Relaxed structures from a DFT study of the reaction Ga (second layer) + Ge (top layer) → Ga (top layer) + Ge (second layer) (direct exchange between the top two layers; the two bonded atoms swap places directly, with no adatom or vacancy to help) on clean Si(001)-2×1, with its top layer of Ge

They can include metastable forms and reference structures, such as a clean host or a free molecule. Learned potentials proposed many of the starting structures, and made any amorphous part.

A slab (GaGe16H32Si95, net moment 1 μB), relaxed in r2SCAN+rVV10 with the first 64 atoms held:
144
Lattice="15.3748 0 0 0 15.3748 0 0 0 22.5" pbc="T T F"
H 1.922 0.789 6
H 5.766 0.789 6
H 9.609 0.789 6
H 13.453 0.789 6
H 1.922 3.055 6
H 5.766 3.055 6
H 9.609 3.055 6
H 13.453 3.055 6
H 1.922 4.633 6
H 5.766 4.633 6
H 9.609 4.633 6
H 13.453 4.633 6
H 1.922 6.899 6
H 5.766 6.899 6
H 9.609 6.899 6
H 13.453 6.899 6
H 1.922 8.476 6
H 5.766 8.476 6
H 9.609 8.476 6
H 13.453 8.476 6
H 1.922 10.742 6
H 5.766 10.742 6
H 9.609 10.742 6
H 13.453 10.742 6
H 1.922 12.32 6
H 5.766 12.32 6
H 9.609 12.32 6
H 13.453 12.32 6
H 1.922 14.586 6
H 5.766 14.586 6
H 9.609 14.586 6
H 13.453 14.586 6
Si 1.922 1.922 6.968
Si 5.766 1.922 6.968
Si 9.609 1.922 6.968
Si 13.453 1.922 6.968
Si 1.922 5.766 6.968
Si 5.766 5.766 6.968
Si 9.609 5.766 6.968
Si 13.453 5.766 6.968
Si 1.922 9.609 6.968
Si 5.766 9.609 6.968
Si 9.609 9.609 6.968
Si 13.453 9.609 6.968
Si 1.922 13.453 6.968
Si 5.766 13.453 6.968
Si 9.609 13.453 6.968
Si 13.453 13.453 6.968
Si 0 1.922 8.327
Si 3.844 1.922 8.327
Si 7.687 1.922 8.327
Si 11.531 1.922 8.327
Si 0 5.766 8.327
Si 3.844 5.766 8.327
Si 7.687 5.766 8.327
Si 11.531 5.766 8.327
Si 0 9.609 8.327
Si 3.844 9.609 8.327
Si 7.687 9.609 8.327
Si 11.531 9.609 8.327
Si 0 13.453 8.327
Si 3.844 13.453 8.327
Si 7.687 13.453 8.327
Si 11.531 13.453 8.327
Si 3.867 0.001 9.689
Si 7.64 0 9.687
Si 15.333 -0.001 9.68
Si 3.88 3.836 9.676
Si 7.664 3.847 9.692
Si 15.351 3.841 9.679
Si 11.554 3.851 9.701
Si 3.857 7.69 9.68
Si 7.652 7.684 9.697
Si 11.548 7.685 9.683
Si 15.321 7.688 9.682
Si 3.892 11.533 9.678
Si 7.674 11.532 9.677
Si 11.589 11.532 9.678
Si 15.369 11.533 9.678
Si 11.549 15.372 9.682
Si 9.635 11.544 10.949
Si 1.906 0.002 10.964
Si 9.592 0.007 10.964
Si 1.932 3.841 10.958
Si 9.602 3.876 11.01
Si 1.896 7.691 10.958
Si 9.608 7.67 10.987
Si 1.949 11.533 10.963
Si 5.751 0.004 11.133
Si 5.766 3.828 11.107
Si 13.469 3.839 11.115
Si 5.74 7.674 11.112
Si 13.431 7.681 11.123
Si 5.787 11.536 11.106
Si 13.489 11.534 11.108
Si 13.439 15.37 11.108
Si 1.93 1.923 12.301
Si 9.62 1.921 12.305
Si 1.879 5.767 12.286
Si 1.932 9.611 12.297
Si 9.682 9.619 12.272
Si 1.93 13.454 12.299
Si 9.62 13.454 12.299
Si 9.633 5.801 12.402
Si 5.788 1.926 12.539
Si 13.469 1.909 12.502
Si 5.667 5.745 12.48
Si 13.455 5.752 12.517
Si 5.744 9.609 12.487
Si 13.476 9.619 12.501
Si 5.771 13.446 12.517
Si 13.469 13.452 12.504
Si 7.77 9.617 13.714
Si 0.08 1.787 13.789
Si 7.799 1.763 13.819
Si 11.487 2.034 13.785
Si 3.778 2.056 13.797
Si 3.709 5.624 13.766
Si 11.496 5.635 13.823
Si 0.059 5.891 13.789
Si 0.084 9.479 13.787
Si 3.772 9.738 13.799
Si 11.495 9.738 13.773
Si 3.775 13.326 13.794
Si 11.477 13.334 13.781
Si 0.082 13.58 13.791
Si 7.766 13.576 13.799
Ga 7.549 5.647 13.908
Ge 2.914 0.004 14.603
Ge 0.927 3.841 14.602
Ge 8.625 7.618 14.643
Ge 2.897 7.684 14.595
Ge 0.941 11.528 14.602
Ge 8.733 11.581 14.605
Ge 10.606 15.371 14.602
Ge 8.748 3.743 14.694
Ge 11.047 7.706 14.942
Ge 3.306 3.849 15.406
Ge 11.135 3.807 15.42
Ge 0.516 7.686 15.401
Ge 3.323 11.534 15.409
Ge 11.104 11.532 15.397
Ge 8.229 15.343 15.417
Ge 0.532 15.372 15.406

A slab (GaGe16H32Si95, net moment 1 μB), relaxed in r2SCAN+rVV10 with the first 64 atoms held:
144
Lattice="15.3748 0 0 0 15.3748 0 0 0 22.5" pbc="T T F"
H 1.922 0.789 6
H 5.766 0.789 6
H 9.609 0.789 6
H 13.453 0.789 6
H 1.922 3.055 6
H 5.766 3.055 6
H 9.609 3.055 6
H 13.453 3.055 6
H 1.922 4.633 6
H 5.766 4.633 6
H 9.609 4.633 6
H 13.453 4.633 6
H 1.922 6.899 6
H 5.766 6.899 6
H 9.609 6.899 6
H 13.453 6.899 6
H 1.922 8.476 6
H 5.766 8.476 6
H 9.609 8.476 6
H 13.453 8.476 6
H 1.922 10.742 6
H 5.766 10.742 6
H 9.609 10.742 6
H 13.453 10.742 6
H 1.922 12.32 6
H 5.766 12.32 6
H 9.609 12.32 6
H 13.453 12.32 6
H 1.922 14.586 6
H 5.766 14.586 6
H 9.609 14.586 6
H 13.453 14.586 6
Si 1.922 1.922 6.968
Si 5.766 1.922 6.968
Si 9.609 1.922 6.968
Si 13.453 1.922 6.968
Si 1.922 5.766 6.968
Si 5.766 5.766 6.968
Si 9.609 5.766 6.968
Si 13.453 5.766 6.968
Si 1.922 9.609 6.968
Si 5.766 9.609 6.968
Si 9.609 9.609 6.968
Si 13.453 9.609 6.968
Si 1.922 13.453 6.968
Si 5.766 13.453 6.968
Si 9.609 13.453 6.968
Si 13.453 13.453 6.968
Si 0 1.922 8.327
Si 3.844 1.922 8.327
Si 7.687 1.922 8.327
Si 11.531 1.922 8.327
Si 0 5.766 8.327
Si 3.844 5.766 8.327
Si 7.687 5.766 8.327
Si 11.531 5.766 8.327
Si 0 9.609 8.327
Si 3.844 9.609 8.327
Si 7.687 9.609 8.327
Si 11.531 9.609 8.327
Si 0 13.453 8.327
Si 3.844 13.453 8.327
Si 7.687 13.453 8.327
Si 11.531 13.453 8.327
Si 7.666 -0.001 9.675
Si 11.58 0.002 9.682
Si 15.359 -0.001 9.68
Si 3.858 3.842 9.68
Si 7.659 3.846 9.692
Si 11.554 3.844 9.681
Si 15.326 3.842 9.682
Si 3.889 7.691 9.681
Si 7.673 7.687 9.689
Si 11.566 7.684 9.698
Si 15.356 7.689 9.681
Si 3.863 11.531 9.688
Si 7.642 11.53 9.691
Si 11.543 11.534 9.686
Si 15.328 11.532 9.681
Si 3.883 15.372 9.676
Si 1.901 3.842 10.961
Si 9.613 3.868 10.984
Si 1.94 7.69 10.96
Si 9.614 7.697 10.999
Si 1.901 11.528 10.963
Si 9.592 11.524 10.977
Si 1.94 15.371 10.961
Si 9.62 15.369 10.953
Si 5.75 3.843 11.105
Si 13.436 3.845 11.119
Si 5.782 7.704 11.113
Si 13.476 7.691 11.117
Si 5.748 11.519 11.129
Si 13.434 11.531 11.109
Si 5.777 15.355 11.099
Si 13.479 15.369 11.114
Si 1.92 1.919 12.295
Si 9.663 1.925 12.282
Si 1.911 5.766 12.292
Si 1.924 9.608 12.303
Si 9.593 9.626 12.338
Si 1.922 13.451 12.298
Si 9.614 13.459 12.302
Si 9.652 5.766 12.356
Si 5.72 1.906 12.475
Si 13.464 1.912 12.505
Si 5.712 5.768 12.478
Si 13.457 5.769 12.51
Si 5.791 9.607 12.543
Si 13.45 9.618 12.507
Si 13.457 13.447 12.508
Si 5.763 13.451 12.517
Si 7.726 1.855 13.72
Si 3.758 1.784 13.796
Si 11.478 1.793 13.783
Si 0.076 2.047 13.788
Si 0.071 5.64 13.782
Si 3.749 5.903 13.784
Si 11.499 5.927 13.825
Si 3.777 9.474 13.791
Si 11.481 9.459 13.815
Si 0.068 9.738 13.787
Si 7.772 9.726 13.845
Si 0.074 13.319 13.79
Si 7.758 13.308 13.799
Si 11.464 13.549 13.785
Si 3.767 13.576 13.792
Ge 7.673 5.899 13.857
Ge 2.905 3.845 14.592
Ge 8.632 3.845 14.556
Ge 0.927 7.69 14.602
Ge 2.908 11.521 14.6
Ge 10.589 11.503 14.605
Ge 8.729 15.287 14.617
Ge 0.933 15.37 14.6
Ga 8.852 7.829 14.813
Ge 11.045 3.845 14.935
Ge 0.524 3.845 15.396
Ge 3.311 7.688 15.409
Ge 0.526 11.527 15.403
Ge 8.212 11.546 15.414
Ge 3.315 15.365 15.41
Ge 11.1 15.361 15.401
Ge 11.25 7.695 15.482

A slab (GaGe16H32Si95, net moment 1 μB), relaxed in r2SCAN+rVV10 with the first 64 atoms held:
144
Lattice="15.3748 0 0 0 15.3748 0 0 0 22.5" pbc="T T F"
H 1.922 0.789 6
H 5.766 0.789 6
H 9.609 0.789 6
H 13.453 0.789 6
H 1.922 3.055 6
H 5.766 3.055 6
H 9.609 3.055 6
H 13.453 3.055 6
H 1.922 4.633 6
H 5.766 4.633 6
H 9.609 4.633 6
H 13.453 4.633 6
H 1.922 6.899 6
H 5.766 6.899 6
H 9.609 6.899 6
H 13.453 6.899 6
H 1.922 8.476 6
H 5.766 8.476 6
H 9.609 8.476 6
H 13.453 8.476 6
H 1.922 10.742 6
H 5.766 10.742 6
H 9.609 10.742 6
H 13.453 10.742 6
H 1.922 12.32 6
H 5.766 12.32 6
H 9.609 12.32 6
H 13.453 12.32 6
H 1.922 14.586 6
H 5.766 14.586 6
H 9.609 14.586 6
H 13.453 14.586 6
Si 1.922 1.922 6.968
Si 5.766 1.922 6.968
Si 9.609 1.922 6.968
Si 13.453 1.922 6.968
Si 1.922 5.766 6.968
Si 5.766 5.766 6.968
Si 9.609 5.766 6.968
Si 13.453 5.766 6.968
Si 1.922 9.609 6.968
Si 5.766 9.609 6.968
Si 9.609 9.609 6.968
Si 13.453 9.609 6.968
Si 1.922 13.453 6.968
Si 5.766 13.453 6.968
Si 9.609 13.453 6.968
Si 13.453 13.453 6.968
Si 0 1.922 8.327
Si 3.844 1.922 8.327
Si 7.687 1.922 8.327
Si 11.531 1.922 8.327
Si 0 5.766 8.327
Si 3.844 5.766 8.327
Si 7.687 5.766 8.327
Si 11.531 5.766 8.327
Si 0 9.609 8.327
Si 3.844 9.609 8.327
Si 7.687 9.609 8.327
Si 11.531 9.609 8.327
Si 0 13.453 8.327
Si 3.844 13.453 8.327
Si 7.687 13.453 8.327
Si 11.531 13.453 8.327
Si 3.893 -0.001 9.678
Si 7.675 -0.001 9.677
Si 11.59 -0.001 9.678
Si 15.369 -0.001 9.678
Si 3.857 3.841 9.68
Si 7.651 3.848 9.697
Si 11.549 3.845 9.683
Si 15.321 3.843 9.682
Si 3.88 7.695 9.676
Si 7.665 7.684 9.693
Si 11.553 7.679 9.703
Si 15.351 7.69 9.679
Si 3.866 11.531 9.689
Si 7.64 11.531 9.687
Si 11.549 11.533 9.682
Si 15.333 11.532 9.68
Si 9.637 15.358 10.948
Si 1.897 3.841 10.958
Si 9.608 3.854 10.985
Si 1.932 7.691 10.959
Si 9.601 7.65 11.013
Si 1.906 11.53 10.964
Si 9.592 11.521 10.964
Si 1.949 15.373 10.963
Si 13.431 3.849 11.123
Si 5.74 3.857 11.112
Si 5.765 7.705 11.107
Si 13.469 7.693 11.115
Si 5.752 11.528 11.133
Si 13.439 11.536 11.108
Si 5.788 15.371 11.106
Si 13.489 15.372 11.108
Si 1.932 1.921 12.296
Si 9.68 1.906 12.272
Si 1.878 5.765 12.286
Si 1.931 9.609 12.301
Si 9.621 9.607 12.308
Si 9.62 13.448 12.298
Si 1.93 13.452 12.299
Si 9.635 5.72 12.403
Si 5.745 1.924 12.487
Si 13.475 1.912 12.501
Si 5.666 5.787 12.48
Si 13.457 5.78 12.518
Si 5.789 9.608 12.539
Si 13.47 9.622 12.502
Si 5.771 13.462 12.518
Si 13.469 13.454 12.505
Si 7.77 1.926 13.716
Si 3.772 1.797 13.798
Si 11.493 1.797 13.774
Si 0.084 2.049 13.786
Si 0.06 5.637 13.791
Si 3.708 5.91 13.767
Si 11.497 5.897 13.824
Si 3.779 9.48 13.797
Si 11.488 9.503 13.786
Si 0.081 9.741 13.79
Si 7.798 9.779 13.822
Si 0.083 13.323 13.792
Si 7.769 13.339 13.796
Si 3.776 13.584 13.796
Si 11.476 13.576 13.781
Ga 7.548 5.897 13.907
Ge 0.942 0 14.601
Ge 2.896 3.85 14.595
Ge 8.627 3.928 14.64
Ge 0.927 7.687 14.603
Ge 2.916 11.531 14.604
Ge 10.607 11.54 14.604
Ge 8.734 15.336 14.604
Ge 8.748 7.799 14.694
Ge 11.051 3.828 14.949
Ge 3.323 0.001 15.409
Ge 11.103 0.002 15.398
Ge 0.516 3.842 15.401
Ge 3.307 7.686 15.406
Ge 11.135 7.728 15.417
Ge 0.532 11.532 15.407
Ge 8.229 11.574 15.418

A slab (GaGe16H32Si95, net moment 1 μB), relaxed in r2SCAN+rVV10 with the first 64 atoms held:
144
Lattice="15.3748 0 0 0 15.3748 0 0 0 22.5" pbc="T T F"
H 1.922 0.789 6
H 5.766 0.789 6
H 9.609 0.789 6
H 13.453 0.789 6
H 1.922 3.055 6
H 5.766 3.055 6
H 9.609 3.055 6
H 13.453 3.055 6
H 1.922 4.633 6
H 5.766 4.633 6
H 9.609 4.633 6
H 13.453 4.633 6
H 1.922 6.899 6
H 5.766 6.899 6
H 9.609 6.899 6
H 13.453 6.899 6
H 1.922 8.476 6
H 5.766 8.476 6
H 9.609 8.476 6
H 13.453 8.476 6
H 1.922 10.742 6
H 5.766 10.742 6
H 9.609 10.742 6
H 13.453 10.742 6
H 1.922 12.32 6
H 5.766 12.32 6
H 9.609 12.32 6
H 13.453 12.32 6
H 1.922 14.586 6
H 5.766 14.586 6
H 9.609 14.586 6
H 13.453 14.586 6
Si 1.922 1.922 6.968
Si 5.766 1.922 6.968
Si 9.609 1.922 6.968
Si 13.453 1.922 6.968
Si 1.922 5.766 6.968
Si 5.766 5.766 6.968
Si 9.609 5.766 6.968
Si 13.453 5.766 6.968
Si 1.922 9.609 6.968
Si 5.766 9.609 6.968
Si 9.609 9.609 6.968
Si 13.453 9.609 6.968
Si 1.922 13.453 6.968
Si 5.766 13.453 6.968
Si 9.609 13.453 6.968
Si 13.453 13.453 6.968
Si 0 1.922 8.327
Si 3.844 1.922 8.327
Si 7.687 1.922 8.327
Si 11.531 1.922 8.327
Si 0 5.766 8.327
Si 3.844 5.766 8.327
Si 7.687 5.766 8.327
Si 11.531 5.766 8.327
Si 0 9.609 8.327
Si 3.844 9.609 8.327
Si 7.687 9.609 8.327
Si 11.531 9.609 8.327
Si 0 13.453 8.327
Si 3.844 13.453 8.327
Si 7.687 13.453 8.327
Si 11.531 13.453 8.327
Si 7.677 -0.001 9.684
Si 11.577 0 9.687
Si 3.861 3.843 9.685
Si 7.654 3.845 9.693
Si 11.547 3.844 9.688
Si 15.323 3.844 9.683
Si 3.885 7.692 9.676
Si 7.676 7.687 9.685
Si 11.573 7.686 9.69
Si 15.359 7.69 9.679
Si 3.858 11.531 9.686
Si 7.635 11.531 9.685
Si 11.543 11.532 9.685
Si 15.326 11.531 9.682
Si 3.888 15.37 9.677
Si 15.362 15.373 9.679
Si 9.629 0.012 10.979
Si 1.9 3.842 10.96
Si 9.601 3.848 10.992
Si 1.94 7.689 10.96
Si 9.625 7.675 10.984
Si 1.899 11.53 10.963
Si 9.583 11.533 10.966
Si 1.943 15.372 10.96
Si 5.752 3.842 11.117
Si 13.434 3.845 11.122
Si 5.779 7.703 11.098
Si 13.479 7.69 11.112
Si 5.742 11.529 11.124
Si 13.432 11.532 11.114
Si 5.782 15.359 11.1
Si 13.482 15.372 11.11
Si 1.922 1.92 12.295
Si 9.65 1.93 12.333
Si 1.912 5.766 12.292
Si 9.652 5.76 12.342
Si 1.923 9.608 12.299
Si 9.614 9.611 12.304
Si 1.924 13.452 12.298
Si 9.613 13.456 12.307
Si 5.741 1.899 12.487
Si 13.46 1.91 12.505
Si 5.713 5.787 12.476
Si 13.456 5.777 12.51
Si 5.768 9.606 12.521
Si 13.46 9.613 12.505
Si 5.767 13.452 12.519
Si 13.46 13.452 12.508
Si 3.766 1.786 13.788
Si 11.494 1.833 13.808
Si 7.719 1.869 13.771
Si 0.074 2.048 13.782
Si 0.07 5.636 13.784
Ge 7.682 5.779 13.839
Si 3.751 5.903 13.784
Si 11.491 5.863 13.813
Si 3.77 9.479 13.794
Si 11.472 9.493 13.788
Si 0.074 9.737 13.791
Si 7.765 9.767 13.802
Si 0.076 13.323 13.791
Si 7.759 13.29 13.806
Si 3.77 13.582 13.793
Si 11.471 13.579 13.792
Ge 0.935 0.001 14.6
Ge 2.909 3.843 14.592
Ge 0.931 7.684 14.6
Ge 8.722 7.784 14.631
Ge 2.908 11.531 14.602
Ge 10.605 11.536 14.603
Ge 8.706 15.284 14.607
Ga 8.685 3.794 14.749
Ge 11.108 3.844 15.038
Ge 3.317 -0.001 15.407
Ge 11.078 0.006 15.399
Ge 0.526 3.841 15.396
Ge 3.313 7.688 15.408
Ge 11.097 7.694 15.403
Ge 0.526 11.53 15.404
Ge 8.222 11.528 15.422
